Relaxed point defects in MgSiAl2In4P8 (P2)

Each is one defect in a periodic cell, named by the atoms that it adds and removes. Nearby atoms may have rearranged, and its site needn't be the most stable one. Unless it was free, the lattice is the bulk crystal's, which may come from another functional.

One In vacancy (Al8In15Mg4P32Si4, charge -3), relaxed in r2SCAN+rVV10:
63
Lattice="-11.4029 0 -0.0158 -5.6774 0 -11.3018 -5.7014 -11.3701 -0.0079" pbc="T T T"
Si -19.933 -8.576 -11.31
Si -14.224 -8.438 -11.266
In -17.072 -5.705 -11.315
In -14.222 -2.864 -11.305
In -8.537 -2.862 -11.266
Mg -11.384 -0.007 -11.303
Mg -11.306 -11.272 -11.232
In -11.455 -5.817 -11.217
P -15.554 -9.836 -10.073
P -9.918 -9.628 -9.992
P -18.679 -7.15 -9.984
P -12.924 -7.325 -9.841
P -12.704 -1.478 -9.812
P -6.99 -1.451 -9.821
P -9.973 -4.372 -9.731
P -15.663 -4.336 -9.732
In -20.019 -11.267 -8.586
Al -14.194 -5.806 -8.552
In -17.087 -8.538 -8.494
Al -17.086 -2.864 -8.5
Al -11.386 -2.902 -8.492
In -14.163 -11.271 -8.4
Al -8.574 -5.807 -8.427
P -7.107 -4.327 -7.251
P -12.802 -4.359 -7.248
P -10.075 -1.481 -7.163
P -9.84 -7.311 -7.111
P -4.386 -1.45 -7.14
P -12.85 -9.62 -7.004
P -15.491 -7.148 -7.008
P -18.62 -9.833 -6.912
In -11.327 -5.802 -5.759
Mg -11.463 -11.259 -5.75
Si -14.233 -8.571 -5.683
Si -8.538 -8.43 -5.698
In -5.706 -5.703 -5.668
In -14.239 -2.854 -5.714
In -8.545 -2.86 -5.677
Mg -11.384 -0.002 -5.67
P -15.594 -9.83 -4.379
P -9.83 -9.822 -4.448
P -13.014 -7.137 -4.337
P -7.276 -7.141 -4.264
P -12.705 -1.494 -4.194
P -6.977 -1.478 -4.211
P -9.999 -4.344 -4.116
P -4.275 -4.325 -4.102
In -11.39 -8.534 -2.896
In -8.552 -11.365 -2.834
In -5.699 -8.536 -2.772
Al -14.248 -5.729 -2.848
Al -8.543 -5.699 -2.835
Al -11.398 -2.892 -2.843
Al -5.695 -2.891 -2.838
In -8.549 -0.032 -2.836
P -12.82 -4.319 -1.579
P -7.088 -4.34 -1.557
P -10.116 -1.487 -1.464
P -4.393 -1.499 -1.478
P -15.476 -7.139 -1.351
P -9.807 -7.145 -1.4
P -12.894 -9.837 -1.31
P -7.258 -9.831 -1.223

One In vacancy (Al8In15Mg4P32Si4, charge -2, atomic moments summing to 0.5 μB), relaxed in r2SCAN+rVV10:
63
Lattice="-11.4029 0 -0.0158 -5.6774 0 -11.3018 -5.7014 -11.3701 -0.0079" pbc="T T T"
Si -14.225 -8.437 -11.27
In -14.227 -2.872 -11.307
In -8.543 -2.854 -11.272
Mg -11.378 -0.004 -11.295
Mg -11.387 -11.279 -11.225
In -11.47 -5.796 -11.228
P -15.549 -9.835 -10.073
P -21.253 -9.666 -10.001
P -18.656 -7.127 -9.975
P -12.908 -7.334 -9.849
P -12.705 -1.483 -9.823
P -7.002 -1.463 -9.802
P -9.981 -4.364 -9.743
P -15.654 -4.343 -9.729
Al -14.185 -5.815 -8.551
In -19.974 -11.322 -8.512
In -17.072 -8.541 -8.49
Al -8.562 -5.778 -8.456
Al -17.083 -2.876 -8.5
Al -11.383 -2.898 -8.489
In -14.167 -11.266 -8.396
P -12.804 -4.357 -7.255
P -7.111 -4.326 -7.244
P -10.073 -1.477 -7.165
P -9.81 -7.317 -7.136
P -4.398 -1.466 -7.119
P -12.843 -9.61 -7.007
P -15.486 -7.148 -7.009
P -18.597 -9.846 -6.9
In -11.355 -5.814 -5.774
Mg -11.474 -11.262 -5.746
Si -14.232 -8.567 -5.685
Si -8.535 -8.47 -5.69
In -17.103 -5.701 -5.691
In -14.239 -2.866 -5.702
In -8.549 -2.854 -5.678
Mg -11.369 -0.017 -5.655
P -15.59 -9.825 -4.384
P -9.846 -9.834 -4.438
P -13.016 -7.141 -4.333
P -7.286 -7.14 -4.288
P -12.708 -1.496 -4.193
P -6.986 -1.474 -4.209
P -10.004 -4.35 -4.132
P -4.283 -4.326 -4.1
In -11.401 -8.529 -2.883
Al -14.245 -5.717 -2.852
In -5.701 -8.532 -2.789
Al -8.552 -5.706 -2.847
Al -11.406 -2.887 -2.84
Al -5.702 -2.887 -2.84
In -8.556 -0.027 -2.842
In -2.854 -0.005 -2.827
P -12.823 -4.311 -1.577
P -7.102 -4.338 -1.572
P -4.401 -1.496 -1.478
P -15.486 -7.121 -1.357
P -9.809 -7.147 -1.399
P -10.114 -1.469 -1.449
P -12.915 -9.843 -1.286
P -7.264 -9.818 -1.239
Si -14.221 -8.502 -0.022
In -11.383 -5.686 -0.026

One interstitial P atom (Al8In16Mg4P33Si4, charge +1), loosely relaxed in r2SCAN+rVV10:
65
Lattice="-11.4029 0 -0.0158 -5.6774 0 -11.3018 -5.7014 -11.3701 -0.0079" pbc="T T T"
Si -19.946 -8.57 -11.303
In -17.11 -5.726 -11.279
In -11.39 -5.732 -11.288
Si -14.256 -8.352 -11.175
In -8.548 -3.02 -11.156
P -21.323 -9.947 -10.164
P -15.54 -9.827 -10.053
P -18.705 -7.206 -9.947
P -12.598 -1.503 -9.948
P -12.987 -7.074 -9.846
P -15.685 -4.327 -9.752
P -7.053 -1.51 -9.799
P -10.032 -4.404 -9.659
In -14.209 -0.062 -8.594
In -17.118 -8.6 -8.471
In -11.399 -8.622 -8.521
Al -8.529 -5.758 -8.485
Al -17.106 -2.893 -8.51
Al -11.414 -2.885 -8.474
Al -14.276 -5.697 -8.449
In -8.59 -0.041 -8.431
P -12.817 -4.345 -7.241
P -7.108 -4.345 -7.246
P -15.76 -1.505 -7.201
P -9.804 -7.178 -7.081
P -10.147 -1.509 -7.072
P -15.514 -7.189 -7.032
P -18.676 -9.9 -6.908
P -12.938 -9.867 -6.895
In -14.37 -3.02 -5.75
Si -14.272 -8.53 -5.665
Si -8.567 -8.479 -5.719
In -17.146 -5.761 -5.712
In -11.4 -5.739 -5.708
In -8.549 -2.9 -5.675
Mg -5.697 -0.088 -5.692
Mg -11.472 -0.04 -5.575
P -10.073 -9.662 -4.53
P -15.567 -9.878 -4.392
P -7.294 -7.213 -4.315
P -13.061 -7.111 -4.344
P -12.68 -1.855 -4.306
P -6.987 -1.541 -4.199
P -9.9 -4.474 -4.144
P -4.335 -4.426 -4.11
Al -11.286 -3.09 -2.877
Al -5.7 -2.968 -2.89
In -8.642 -10.493 -2.763
In -17.005 -8.466 -2.844
In -11.52 -8.411 -2.796
Al -8.493 -5.783 -2.831
Al -14.252 -5.714 -2.836
In -8.519 -0.069 -2.839
P -2.071 -1.324 -2.339
P -12.814 -4.367 -1.565
P -7.086 -4.366 -1.574
P -10.075 -1.573 -1.553
P -4.174 -1.637 -1.624
P -12.917 -9.876 -1.263
P -15.448 -7.132 -1.34
P -9.805 -7.119 -1.34
P -7.149 -9.537 -1.063
Mg -11.565 -0.157 -0.186
Mg -5.535 -0.027 -0.123
In -8.542 -2.897 -0.03

One interstitial P atom (Al8In16Mg4P33Si4, charge +3), relaxed in r2SCAN+rVV10:
65
Lattice="-11.4029 0 -0.0158 -5.6774 0 -11.3018 -5.7014 -11.3701 -0.0079" pbc="T T T"
Mg -11.394 -11.311 -11.298
P -21.243 -9.835 -10.057
P -15.588 -9.776 -10.132
P -12.958 -7.151 -9.961
P -18.676 -7.147 -9.991
P -15.621 -4.379 -9.777
P -12.686 -1.472 -9.849
P -9.905 -4.281 -9.737
P -7.088 -1.602 -9.735
In -14.223 -11.066 -8.49
In -17.102 -8.509 -8.498
In -11.349 -8.511 -8.493
Al -14.21 -5.753 -8.497
Al -8.523 -5.809 -8.495
Al -16.905 -2.941 -8.478
Al -11.514 -2.931 -8.51
P -8.498 -2.78 -8.467
In -14.225 -0.008 -8.487
P -12.809 -4.367 -7.213
P -7.13 -4.273 -7.244
P -9.924 -1.583 -7.219
P -4.358 -1.476 -7.11
P -9.767 -7.152 -7.006
P -15.476 -7.149 -7.036
P -18.6 -9.837 -6.938
P -12.855 -9.779 -6.858
Mg -17.049 -11.319 -5.681
Si -8.516 -8.508 -5.663
In -11.379 -5.718 -5.659
In -14.218 -2.864 -5.672
Si -14.235 -8.474 -5.64
In -17.03 -5.723 -5.62
Mg -5.677 -0.019 -5.63
In -8.501 -2.891 -5.372
P -15.533 -9.834 -4.412
P -9.84 -9.827 -4.433
P -12.977 -7.145 -4.303
P -7.292 -7.133 -4.312
P -12.623 -1.501 -4.261
P -4.258 -4.299 -4.085
P -7 -1.414 -4.088
P -10.008 -4.375 -4.038
In -17.088 -8.531 -2.859
Al -14.248 -5.738 -2.872
In -2.779 -0.002 -2.921
In -11.388 -8.561 -2.843
Al -8.516 -5.732 -2.814
Al -11.393 -2.874 -2.839
Al -5.683 -2.878 -2.831
In -14.308 -11.367 -2.741
P -12.77 -4.375 -1.64
P -7.101 -4.3 -1.583
P -4.373 -1.422 -1.564
P -9.786 -7.151 -1.386
P -15.486 -7.145 -1.384
P -10.158 -1.511 -1.411
P -7.235 -9.835 -1.28
P -12.928 -9.829 -1.247
In -2.873 -2.902 -0.276
In -5.719 -5.721 -0.063
Si -14.254 -8.508 -0.02
Si -8.528 -8.475 -0.046
In -11.387 -5.716 -0.032
In -8.54 -2.863 -0.015
Mg -5.692 -0.018 -0.032

One interstitial P atom (Al8In16Mg4P33Si4, charge -1), loosely relaxed in r2SCAN+rVV10:
65
Lattice="-11.4029 0 -0.0158 -5.6774 0 -11.3018 -5.7014 -11.3701 -0.0079" pbc="T T T"
Mg -17.044 -11.341 -11.314
Si -19.89 -8.483 -11.311
Si -14.333 -8.457 -11.289
In -17.129 -5.668 -11.312
P -21.178 -9.863 -10.088
P -15.602 -9.791 -10.002
P -12.999 -7.119 -9.994
P -18.682 -7.14 -9.917
P -12.678 -1.458 -9.869
P -15.698 -4.274 -9.786
P -9.989 -4.32 -9.75
P -7.063 -1.407 -9.806
In -11.34 -8.522 -8.568
Al -14.249 -5.657 -8.581
Al -8.545 -5.692 -8.485
Al -11.395 -2.854 -8.497
Al -5.732 -2.841 -8.522
In -14.303 -11.356 -8.415
In -17.126 -8.561 -8.403
In -14.188 -0.029 -8.43
P -12.817 -4.309 -7.291
P -7.134 -4.282 -7.231
P -4.421 -1.484 -7.164
P -15.494 -7.025 -7.124
P -10.178 -1.444 -7.072
P -12.876 -9.76 -6.988
P -9.759 -7.156 -7.032
P -18.567 -9.914 -6.782
Si -14.153 -8.309 -5.84
Mg -11.395 -11.335 -5.705
In -5.778 -5.734 -5.676
In -11.344 -5.63 -5.731
In -14.369 -2.959 -5.731
In -8.576 -2.797 -5.664
Si -8.53 -8.519 -5.636
Mg -11.291 -0.073 -5.309
P -15.369 -9.631 -4.648
P -9.875 -9.832 -4.406
P -12.954 -7.046 -4.379
P -7.26 -7.233 -4.258
P -12.866 -1.645 -4.236
P -6.961 -1.483 -4.211
P -4.361 -4.397 -4.11
P -9.969 -4.309 -4.101
In -13.926 -11.028 -3.06
In -11.341 -8.412 -2.893
Al -14.347 -5.813 -2.885
Al -8.512 -5.723 -2.868
Al -11.593 -3.064 -2.874
Al -5.683 -2.886 -2.854
In -16.998 -8.813 -2.789
In -2.868 -0.06 -2.822
P -10.519 -0.244 -2.528
P -12.98 -4.455 -1.585
P -7.092 -4.315 -1.614
P -4.43 -1.503 -1.47
P -15.524 -7.236 -1.383
P -9.808 -7.046 -1.363
P -7.378 -9.807 -1.21
P -12.784 -9.702 -1.25
P -10.569 -1.926 -1.154
In -5.692 -5.704 -0.053
Mg -5.76 -11.269 -0.014
In -8.506 -2.865 -0.036
In -2.855 -2.838 -0.007

One interstitial P atom (Al8In16Mg4P33Si4, charge -3), loosely relaxed in r2SCAN+rVV10:
65
Lattice="-11.4029 0 -0.0158 -5.6774 0 -11.3018 -5.7014 -11.3701 -0.0079" pbc="T T T"
In -11.31 -5.744 -11.306
In -17.154 -5.624 -11.293
In -14.1 -3.019 -11.25
Si -14.404 -8.355 -11.123
P -21.237 -9.893 -10.178
P -15.677 -9.769 -9.931
P -18.686 -7.152 -9.923
P -13.001 -7.048 -9.906
P -6.974 -1.414 -9.908
P -12.626 -1.495 -9.838
P -15.693 -4.32 -9.709
P -9.944 -4.299 -9.736
In -11.321 -8.537 -8.617
In -14.226 -11.345 -8.492
Al -14.23 -5.665 -8.486
Al -8.525 -5.704 -8.481
Al -5.726 -2.842 -8.53
In -14.249 -0.063 -8.51
Al -11.33 -2.832 -8.444
In -17.149 -8.548 -8.327
P -12.746 -4.343 -7.296
P -7.087 -4.321 -7.229
P -4.419 -1.521 -7.14
P -10.066 -1.424 -7.066
P -12.784 -9.789 -7.022
P -9.771 -7.154 -7.044
P -15.433 -7.081 -7.049
P -18.674 -9.916 -6.835
Si -14.05 -8.394 -5.795
In -14.375 -3.1 -5.781
In -11.308 -5.629 -5.681
Si -8.588 -8.537 -5.637
In -5.75 -5.791 -5.647
In -8.503 -2.833 -5.649
Mg -5.688 -0.002 -5.648
Mg -11.382 -0.002 -5.431
P -15.368 -9.627 -4.62
P -9.869 -9.856 -4.369
P -12.84 -1.816 -4.397
P -7.327 -7.225 -4.269
P -12.892 -7.058 -4.343
P -7.011 -1.456 -4.155
P -4.373 -4.423 -4.082
P -9.917 -4.313 -4.079
In -14.43 -11.362 -2.873
P -17.218 -11.159 -2.908
Al -14.246 -5.736 -2.867
Al -11.389 -2.849 -2.864
In -2.675 -0.024 -2.875
In -11.383 -8.521 -2.811
Al -8.525 -5.744 -2.813
Al -5.688 -2.868 -2.84
In -5.733 -8.681 -2.749
P -7.014 -4.397 -1.588
P -12.847 -4.298 -1.612
P -4.362 -1.448 -1.533
P -15.461 -7.198 -1.386
P -9.947 -1.724 -1.357
P -12.944 -9.851 -1.304
P -9.874 -7.047 -1.308
P -7.524 -9.648 -1.008
Mg -17.149 -11.34 -0.324
Mg -11.368 -11.339 -0.042
Si -14.207 -8.52 -0.022
In -2.857 -2.814 -0.036

One interstitial P atom (Al8In16Mg4P33Si4, charge +2, atomic moments summing to 0.5 μB), loosely relaxed in r2SCAN+rVV10:
65
Lattice="-11.4029 0 -0.0158 -5.6774 0 -11.3018 -5.7014 -11.3701 -0.0079" pbc="T T T"
Si -19.936 -8.554 -11.317
In -17.094 -5.721 -11.296
Si -14.25 -8.401 -11.22
In -8.541 -3.021 -11.048
P -21.299 -9.92 -10.155
P -15.536 -9.839 -10.063
P -18.701 -7.185 -9.964
P -12.985 -7.106 -9.895
P -12.61 -1.512 -9.934
P -15.68 -4.328 -9.763
P -7.047 -1.485 -9.761
P -10.062 -4.42 -9.65
In -14.205 -0.051 -8.592
In -17.11 -8.581 -8.496
In -11.396 -8.614 -8.526
Al -8.526 -5.762 -8.478
Al -14.271 -5.715 -8.479
Al -17.093 -2.901 -8.503
Al -11.43 -2.883 -8.459
In -8.609 -0.026 -8.4
P -12.83 -4.348 -7.242
P -7.109 -4.34 -7.249
P -15.754 -1.497 -7.208
P -9.801 -7.187 -7.073
P -10.167 -1.509 -7.053
P -15.508 -7.183 -7.045
P -18.66 -9.886 -6.928
P -12.937 -9.85 -6.9
In -14.368 -2.999 -5.753
Si -14.264 -8.512 -5.672
Si -8.547 -8.485 -5.718
In -17.136 -5.757 -5.724
In -11.403 -5.741 -5.724
In -8.541 -2.888 -5.683
Mg -5.715 -0.089 -5.719
Mg -17.148 -11.353 -5.586
P -10.044 -9.709 -4.548
P -15.549 -9.855 -4.396
P -7.296 -7.196 -4.321
P -13.046 -7.104 -4.344
P -9.915 -4.455 -4.164
P -12.746 -1.738 -4.231
P -6.995 -1.522 -4.201
P -4.327 -4.412 -4.12
In -17.022 -8.471 -2.866
Al -11.236 -3.053 -2.876
Al -5.72 -2.967 -2.92
In -11.507 -8.433 -2.826
Al -8.503 -5.771 -2.841
Al -14.255 -5.706 -2.843
In -8.52 -0.047 -2.84
In -8.765 -10.639 -2.707
P -2.028 -1.555 -2.186
P -7.09 -4.356 -1.586
P -12.827 -4.315 -1.569
P -4.186 -1.609 -1.638
P -10.062 -1.552 -1.535
P -15.454 -7.137 -1.358
P -9.802 -7.134 -1.366
P -12.911 -9.869 -1.271
P -7.154 -9.636 -1.132
Mg -11.506 -0.141 -0.118
Mg -5.58 -0.018 -0.076
In -5.718 -5.74 -0.015
In -8.536 -2.9 -0.027

One interstitial P atom (Al8In16Mg4P33Si4, charge -2, atomic moments summing to 0.5 μB), loosely relaxed in r2SCAN+rVV10:
65
Lattice="-11.4029 0 -0.0158 -5.6774 0 -11.3018 -5.7014 -11.3701 -0.0079" pbc="T T T"
In -17.144 -5.627 -11.306
Si -14.395 -8.371 -11.155
In -14.098 -2.943 -11.246
P -21.23 -9.879 -10.155
P -15.657 -9.775 -9.945
P -18.683 -7.146 -9.935
P -13 -7.064 -9.925
P -7 -1.446 -9.891
P -12.624 -1.469 -9.814
P -15.684 -4.297 -9.741
P -9.964 -4.322 -9.733
In -11.32 -8.525 -8.596
In -14.229 -11.351 -8.487
Al -14.231 -5.657 -8.504
Al -8.528 -5.712 -8.48
Al -5.729 -2.858 -8.527
In -14.241 -0.039 -8.486
In -17.148 -8.542 -8.356
Al -11.341 -2.846 -8.447
P -12.773 -4.322 -7.275
P -7.088 -4.332 -7.228
P -4.442 -1.496 -7.164
P -15.447 -7.076 -7.063
P -10.063 -1.444 -7.079
P -12.799 -9.787 -7.016
P -9.765 -7.153 -7.03
P -18.648 -9.902 -6.826
Si -14.07 -8.387 -5.806
In -14.403 -3.031 -5.783
Mg -11.385 -11.354 -5.662
In -11.323 -5.634 -5.689
In -8.505 -2.843 -5.658
Si -8.57 -8.53 -5.625
In -5.746 -5.788 -5.64
Mg -11.342 -0.013 -5.464
P -15.368 -9.651 -4.607
P -9.856 -9.859 -4.365
P -12.859 -1.732 -4.371
P -12.908 -7.066 -4.349
P -7.305 -7.235 -4.249
P -6.988 -1.472 -4.18
P -4.36 -4.409 -4.087
P -9.932 -4.31 -4.086
P -17.144 -11.344 -2.857
In -14.317 -11.346 -2.901
Al -14.253 -5.74 -2.87
Al -11.41 -2.853 -2.875
In -17.09 -8.748 -2.782
In -11.382 -8.513 -2.832
Al -8.529 -5.739 -2.821
Al -5.69 -2.881 -2.84
In -2.738 -0.033 -2.801
P -7.048 -4.367 -1.587
P -12.853 -4.3 -1.616
P -4.392 -1.473 -1.498
P -15.474 -7.205 -1.399
P -9.981 -1.649 -1.404
P -12.924 -9.833 -1.295
P -9.87 -7.056 -1.326
P -7.476 -9.674 -1.046
Mg -17.168 -11.344 -0.216
Mg -11.374 -11.333 -0.025
Si -14.216 -8.51 -0.025
In -5.653 -5.74 -0.027
In -2.874 -2.843 -0.021

One interstitial Al atom (Al9In16Mg4P32Si4, charge +3), relaxed in r2SCAN+rVV10:
65
Lattice="-11.4029 0 -0.0158 -5.6774 0 -11.3018 -5.7014 -11.3701 -0.0079" pbc="T T T"
Si -19.916 -8.514 -11.313
Si -14.238 -8.479 -11.291
In -11.387 -5.717 -11.306
Mg -17.072 0 -11.307
In -17.029 -5.752 -11.24
In -8.513 -2.881 -11.052
P -21.243 -9.828 -10.081
P -15.538 -9.839 -10.066
P -18.692 -7.143 -9.955
P -12.982 -7.147 -9.95
P -12.647 -1.496 -9.876
P -15.665 -4.296 -9.75
P -6.98 -1.428 -9.771
P -10 -4.377 -9.696
In -17.084 -8.553 -8.492
In -11.386 -8.553 -8.484
Al -14.242 -5.725 -8.519
Al -8.52 -5.726 -8.455
Al -17.085 -2.873 -8.498
Al -11.386 -2.875 -8.487
In -14.193 0 -8.548
In -8.577 0.001 -8.416
P -12.773 -4.364 -7.275
P -7.1 -4.287 -7.226
P -4.394 -1.425 -7.185
P -10.128 -1.497 -7.095
P -15.473 -7.144 -7.03
P -9.783 -7.148 -7.02
P -18.63 -9.839 -6.915
P -12.928 -9.827 -6.898
In -14.26 -2.873 -5.92
In -17.14 -5.746 -5.755
Mg -11.395 -11.364 -5.67
Mg -17.106 -11.349 -5.66
Si -14.251 -8.509 -5.662
Si -8.524 -8.472 -5.673
In -11.382 -5.706 -5.672
In -8.543 -2.84 -5.662
P -15.565 -9.841 -4.407
P -9.894 -9.778 -4.449
P -12.989 -7.148 -4.332
P -7.279 -7.136 -4.289
P -7.003 -1.468 -4.191
P -9.955 -4.35 -4.119
P -4.252 -4.317 -4.077
P -12.789 -1.564 -4.144
In -17.074 -8.522 -2.851
In -8.55 -11.138 -2.833
In -11.424 -8.518 -2.829
Al -14.245 -5.828 -2.843
Al -8.542 -5.722 -2.837
Al -11.265 -2.913 -2.834
Al -5.827 -2.911 -2.839
Al -2.842 -2.838 -2.828
In -8.547 -0.007 -2.828
P -12.837 -4.314 -1.593
P -7.13 -4.35 -1.552
P -4.302 -1.57 -1.525
P -10.091 -1.475 -1.477
P -15.495 -7.157 -1.352
P -9.801 -7.142 -1.38
P -12.922 -9.845 -1.266
P -7.195 -9.788 -1.219
Mg -11.376 -11.355 -0.021
In -8.545 -2.846 -0.015

One interstitial Al atom (Al9In16Mg4P32Si4, charge +2, atomic moments summing to 0.5 μB), relaxed in r2SCAN+rVV10:
65
Lattice="-11.4029 0 -0.0158 -5.6774 0 -11.3018 -5.7014 -11.3701 -0.0079" pbc="T T T"
Si -19.921 -8.507 -11.314
Si -14.229 -8.481 -11.293
In -17.037 -5.723 -11.275
In -14.225 -2.859 -11.306
Mg -17.076 -0.01 -11.308
In -8.508 -2.885 -11.06
P -21.245 -9.832 -10.084
P -15.537 -9.837 -10.066
P -18.689 -7.135 -9.965
P -12.978 -7.144 -9.95
P -12.651 -1.494 -9.873
P -6.981 -1.43 -9.76
P -10.003 -4.372 -9.694
P -15.664 -4.308 -9.74
In -11.389 -8.553 -8.485
In -17.088 -8.546 -8.505
Al -14.238 -5.738 -8.519
Al -8.522 -5.73 -8.462
Al -17.086 -2.882 -8.492
Al -11.388 -2.879 -8.488
In -14.202 -0.004 -8.54
In -8.579 -0.001 -8.417
P -12.769 -4.376 -7.286
P -7.102 -4.307 -7.231
P -4.391 -1.439 -7.176
P -10.125 -1.505 -7.093
P -15.484 -7.154 -7.043
P -9.783 -7.152 -7.022
P -18.632 -9.836 -6.921
P -12.929 -9.831 -6.896
In -14.244 -2.891 -5.905
Mg -17.106 -11.345 -5.663
Si -14.253 -8.505 -5.667
Si -8.533 -8.478 -5.67
In -17.111 -5.726 -5.726
In -11.388 -5.714 -5.67
In -8.537 -2.858 -5.665
Mg -5.697 -0.008 -5.659
P -15.564 -9.836 -4.409
P -9.903 -9.784 -4.449
P -13.007 -7.144 -4.328
P -7.286 -7.141 -4.301
P -12.761 -1.556 -4.164
P -7.009 -1.478 -4.182
P -9.95 -4.362 -4.119
P -4.247 -4.294 -4.065
In -17.081 -8.516 -2.854
In -8.543 -11.14 -2.831
In -11.423 -8.509 -2.83
Al -14.251 -5.793 -2.846
Al -8.537 -5.737 -2.84
Al -11.269 -2.919 -2.844
Al -5.811 -2.908 -2.822
Al -2.838 -2.789 -2.822
In -8.551 -0.008 -2.826
P -7.134 -4.353 -1.553
P -12.843 -4.302 -1.6
P -10.09 -1.486 -1.474
P -4.315 -1.543 -1.5
P -15.493 -7.154 -1.365
P -9.79 -7.146 -1.376
P -12.926 -9.838 -1.265
P -7.192 -9.79 -1.215
Mg -11.379 -11.344 -0.016
In -5.704 -5.716 -0.007

One interstitial Si atom (Al8In16Mg4P32Si5, charge +4), loosely relaxed in r2SCAN+rVV10:
65
Lattice="-11.4029 0 -0.0158 -5.6774 0 -11.3018 -5.7014 -11.3701 -0.0079" pbc="T T T"
Si -19.916 -8.52 -11.316
Si -14.239 -8.472 -11.285
In -11.385 -5.728 -11.301
Mg -5.671 -0.003 -11.286
In -17.002 -5.775 -11.204
In -8.509 -2.893 -10.983
P -21.244 -9.826 -10.084
P -15.535 -9.835 -10.061
P -18.701 -7.138 -9.957
P -12.983 -7.15 -9.947
P -12.623 -1.501 -9.903
P -15.66 -4.277 -9.752
P -10.013 -4.39 -9.68
P -6.99 -1.407 -9.749
In -19.87 -11.36 -8.589
In -11.388 -8.558 -8.483
In -17.083 -8.55 -8.491
Al -14.24 -5.725 -8.527
Al -17.084 -2.862 -8.5
Al -11.387 -2.873 -8.485
In -14.301 -11.36 -8.395
Al -8.522 -5.727 -8.444
P -12.764 -4.376 -7.286
P -7.103 -4.27 -7.224
P -4.387 -1.398 -7.214
P -10.149 -1.501 -7.07
P -9.784 -7.151 -7.022
P -15.468 -7.137 -7.028
P -18.636 -9.833 -6.92
P -12.929 -9.825 -6.894
In -14.269 -2.878 -5.987
In -17.167 -5.768 -5.786
Mg -11.392 -11.364 -5.677
Mg -17.119 -11.331 -5.657
Si -14.252 -8.513 -5.661
Si -8.525 -8.465 -5.676
In -11.383 -5.717 -5.675
In -8.546 -2.834 -5.65
P -9.903 -9.768 -4.46
P -15.568 -9.842 -4.403
P -12.989 -7.154 -4.334
P -7.274 -7.138 -4.28
P -6.997 -1.463 -4.189
P -9.951 -4.365 -4.127
P -12.86 -1.633 -4.099
P -4.194 -4.267 -4.045
In -8.552 -11.083 -2.834
In -17.067 -8.522 -2.847
In -11.429 -8.516 -2.831
Al -14.245 -5.852 -2.844
Al -8.541 -5.725 -2.836
Si -14.245 -2.859 -2.841
Al -11.235 -2.927 -2.836
Al -5.854 -2.922 -2.838
In -8.547 -0.003 -2.83
P -12.891 -4.266 -1.629
P -4.231 -1.635 -1.566
P -7.128 -4.363 -1.545
P -10.095 -1.47 -1.481
P -9.805 -7.142 -1.387
P -12.921 -9.845 -1.273
P -15.493 -7.162 -1.349
P -7.188 -9.78 -1.207
Mg -11.364 -11.336 -0.028
In -8.54 -2.841 -0.029

One interstitial Si atom (Al8In16Mg4P32Si5, charge +2), relaxed in r2SCAN+rVV10:
65
Lattice="-11.4029 0 -0.0158 -5.6774 0 -11.3018 -5.7014 -11.3701 -0.0079" pbc="T T T"
Si -19.92 -8.507 -11.319
Si -14.232 -8.48 -11.29
In -17.046 -5.704 -11.292
In -14.221 -2.867 -11.307
Mg -5.678 -0.018 -11.286
In -8.511 -2.885 -11.044
P -21.246 -9.832 -10.089
P -15.539 -9.837 -10.062
P -18.691 -7.135 -9.971
P -12.977 -7.144 -9.952
P -12.642 -1.498 -9.884
P -10.005 -4.374 -9.685
P -15.663 -4.311 -9.742
P -6.989 -1.428 -9.746
In -14.199 -0.006 -8.554
In -11.391 -8.558 -8.487
In -17.092 -8.537 -8.505
Al -14.247 -5.742 -8.516
Al -8.518 -5.736 -8.461
Al -17.085 -2.886 -8.49
Al -11.391 -2.879 -8.484
In -8.588 -0.001 -8.404
P -12.773 -4.376 -7.285
P -7.1 -4.315 -7.231
P -4.384 -1.436 -7.188
P -10.138 -1.507 -7.08
P -15.492 -7.15 -7.034
P -9.787 -7.155 -7.026
P -18.635 -9.841 -6.93
P -12.93 -9.831 -6.892
In -14.249 -2.89 -5.911
Mg -17.117 -11.341 -5.652
Si -14.255 -8.502 -5.666
Si -8.534 -8.483 -5.679
In -17.104 -5.708 -5.7
In -11.389 -5.712 -5.67
In -8.537 -2.867 -5.67
Mg -5.697 -0.017 -5.664
P -9.907 -9.785 -4.458
P -15.565 -9.836 -4.408
P -7.286 -7.152 -4.307
P -13.002 -7.145 -4.328
P -7.016 -1.479 -4.188
P -9.947 -4.369 -4.116
P -4.225 -4.273 -4.07
P -12.775 -1.564 -4.135
In -17.08 -8.514 -2.854
In -8.546 -11.118 -2.828
In -11.42 -8.509 -2.832
Al -14.247 -5.789 -2.848
Al -8.535 -5.75 -2.842
Al -11.253 -2.923 -2.833
Al -5.82 -2.913 -2.833
Si -2.831 -2.787 -2.818
In -8.55 -0.006 -2.828
P -7.134 -4.362 -1.558
P -12.852 -4.277 -1.6
P -4.289 -1.554 -1.518
P -10.081 -1.483 -1.469
P -15.492 -7.153 -1.369
P -9.79 -7.148 -1.372
P -12.923 -9.838 -1.27
P -7.186 -9.786 -1.211
Mg -11.372 -11.343 -0.025
In -5.699 -5.714 -0.008
